Relaxed structures: Sc6SiTe5

Films of Sc6SiTe5 with (010) faces were cut to different thicknesses. Each has the bulk's composition, and bare surfaces. Indices refer to the conventional cell of the ordered crystal (C2/m). The in-plane lattice was held at the bulk's, and all atoms relaxed.

Sc6SiTe5 (C2/m), relaxed in PBEsol (VASP):
{"group": "C2/m", "cell": {"a": 7.054, "b": 12.207, "c": 7.042, "beta": 109.43}, "sites": [["Sc", "4i", 0.2193, 0, 0.7635], ["Sc", "8j", 0.225, 0.1508, 0.2272], ["Si", "2a", 0, 0, 0], ["Te", "2d", 0, 0.5, 0.5], ["Te", "4g", 0, 0.336, 0], ["Te", "4h", 0, 0.1772, 0.5]]}

The (010) surface of Sc6SiTe5 (C2/m), 6.1 Å film, relaxed in r2SCAN (VASP):
12
Lattice="7.152 -0.0014 0 -2.3853 6.7517 0 0 0 17.3258" pbc="T T F"
Te 0 0 6.482
Te 2.383 3.375 6.481
Sc 4.881 1.847 6.956
Sc -0.114 4.903 6.956
Te 3.576 -0.001 8.663
Sc 1.021 1.809 8.663
Si -1.193 3.376 8.663
Sc 3.745 4.942 8.663
Sc 4.881 1.847 10.37
Sc -0.114 4.903 10.37
Te 0 0 10.844
Te 2.383 3.375 10.845

The (010) surface of Sc6SiTe5 (C2/m), 6.1 Å film, relaxed in PBEsol (VASP):
12
Lattice="7.0415 0.0002 0 -2.3469 6.6516 0 0 0 17.3258" pbc="T T F"
Te 0 0 6.498
Te 2.347 3.326 6.497
Sc 4.794 1.805 6.954
Sc -0.1 4.847 6.954
Te 3.521 0 8.663
Sc 1.023 1.771 8.663
Si -1.173 3.326 8.663
Sc 3.672 4.881 8.663
Sc 4.794 1.805 10.372
Sc -0.1 4.847 10.372
Te 0 0 10.828
Te 2.347 3.326 10.829

The (010) surface of Sc6SiTe5 (C2/m), 12.2 Å film, relaxed in r2SCAN (VASP):
24
Lattice="7.152 -0.0014 0 -2.3853 6.7517 0 0 0 23.4292" pbc="T T F"
Te 0 0 6.395
Te 2.383 3.375 6.372
Sc 4.896 1.862 6.952
Sc -0.129 4.888 6.952
Sc 1.004 1.853 8.501
Sc 3.763 4.897 8.501
Te 3.576 -0.001 8.624
Si -1.193 3.376 8.708
Sc 4.865 1.859 10.516
Sc -0.098 4.891 10.516
Te 0 0 10.626
Te 2.383 3.375 10.736
Te 3.576 -0.001 12.693
Te -1.193 3.376 12.804
Sc 1.095 1.516 12.913
Sc 3.672 5.235 12.913
Si 0 0 14.721
Te 2.383 3.375 14.805
Sc 4.956 1.521 14.928
Sc -0.189 5.229 14.928
Sc 1.064 1.512 16.477
Sc 3.703 5.238 16.477
Te -1.193 3.376 17.034
Te 3.576 -0.001 17.057

The (010) surface of Sc6SiTe5 (C2/m), 12.2 Å film, relaxed in PBEsol (VASP):
24
Lattice="7.0415 0.0002 0 -2.3469 6.6516 0 0 0 23.4292" pbc="T T F"
Te 2.347 3.326 6.432
Te 0 0 6.465
Sc 4.812 1.825 7.008
Sc -0.117 4.827 7.008
Sc 1.009 1.821 8.562
Sc 3.686 4.831 8.562
Te 3.521 0 8.691
Si -1.173 3.326 8.762
Te 0 0 10.628
Sc 4.786 1.818 10.572
Sc -0.091 4.834 10.572
Te 2.347 3.326 10.765
Te 3.521 0 12.664
Te -1.173 3.326 12.801
Sc 1.082 1.508 12.857
Sc 3.613 5.144 12.857
Si 0 0 14.668
Te 2.347 3.326 14.738
Sc 4.859 1.505 14.867
Sc -0.165 5.147 14.867
Sc 1.056 1.501 16.421
Sc 3.638 5.151 16.421
Te 3.521 0 16.997
Te -1.173 3.326 16.965

The (010) surface of Sc6SiTe5 (C2/m), 18.3 Å film, relaxed in r2SCAN (VASP):
36
Lattice="7.152 -0.0014 0 -2.3853 6.7517 0 0 0 29.5326" pbc="T T F"
Te 2.383 3.375 6.349
Te 0 0 6.376
Sc 4.891 1.856 6.929
Sc -0.124 4.894 6.929
Sc 1.002 1.856 8.477
Sc 3.764 4.894 8.477
Te 3.576 -0.001 8.596
Si -1.193 3.376 8.669
Sc 4.866 1.862 10.473
Sc -0.099 4.888 10.473
Te 0 0 10.61
Te 2.383 3.375 10.716
Te 3.576 -0.001 12.61
Te -1.193 3.376 12.742
Sc 1.088 1.514 12.91
Sc 3.679 5.237 12.91
Si 0 0 14.766
Sc 4.973 1.473 14.766
Te 2.383 3.375 14.766
Sc -0.206 5.277 14.766
Sc 1.088 1.514 16.623
Sc 3.679 5.237 16.623
Te -1.193 3.376 16.79
Te 3.576 -0.001 16.923
Te 2.383 3.375 18.817
Te 0 0 18.923
Sc 4.866 1.862 19.059
Sc -0.099 4.888 19.059
Te 3.576 -0.001 20.937
Si -1.193 3.376 20.864
Sc 1.002 1.856 21.056
Sc 3.764 4.894 21.056
Sc 4.891 1.856 22.604
Sc -0.124 4.894 22.604
Te 0 0 23.157
Te 2.383 3.375 23.184

The (010) surface of Sc6SiTe5 (C2/m), 18.3 Å film, relaxed in PBEsol (VASP):
36
Lattice="7.0415 0.0002 0 -2.3469 6.6516 0 0 0 29.5326" pbc="T T F"
Te 2.347 3.326 6.435
Te 0 0 6.473
Sc 4.81 1.824 7
Sc -0.115 4.828 7
Sc 1.01 1.823 8.567
Sc 3.684 4.829 8.567
Te 3.521 0 8.678
Si -1.173 3.326 8.745
Sc 4.786 1.82 10.549
Sc -0.092 4.832 10.549
Te 0 0 10.649
Te 2.347 3.326 10.785
Te 3.521 0 12.617
Te -1.173 3.326 12.775
Sc 1.073 1.499 12.91
Sc 3.622 5.152 12.91
Si 0 0 14.766
Sc 4.863 1.461 14.766
Te 2.347 3.326 14.766
Sc -0.169 5.191 14.766
Sc 1.073 1.499 16.623
Sc 3.622 5.152 16.623
Te -1.173 3.326 16.757
Te 3.521 0 16.915
Te 2.347 3.326 18.747
Te 0 0 18.884
Sc 4.786 1.82 18.984
Sc -0.092 4.832 18.984
Si -1.173 3.326 20.788
Te 3.521 0 20.855
Sc 1.01 1.823 20.966
Sc 3.684 4.829 20.966
Sc 4.81 1.824 22.533
Sc -0.115 4.828 22.533
Te 0 0 23.06
Te 2.347 3.326 23.098
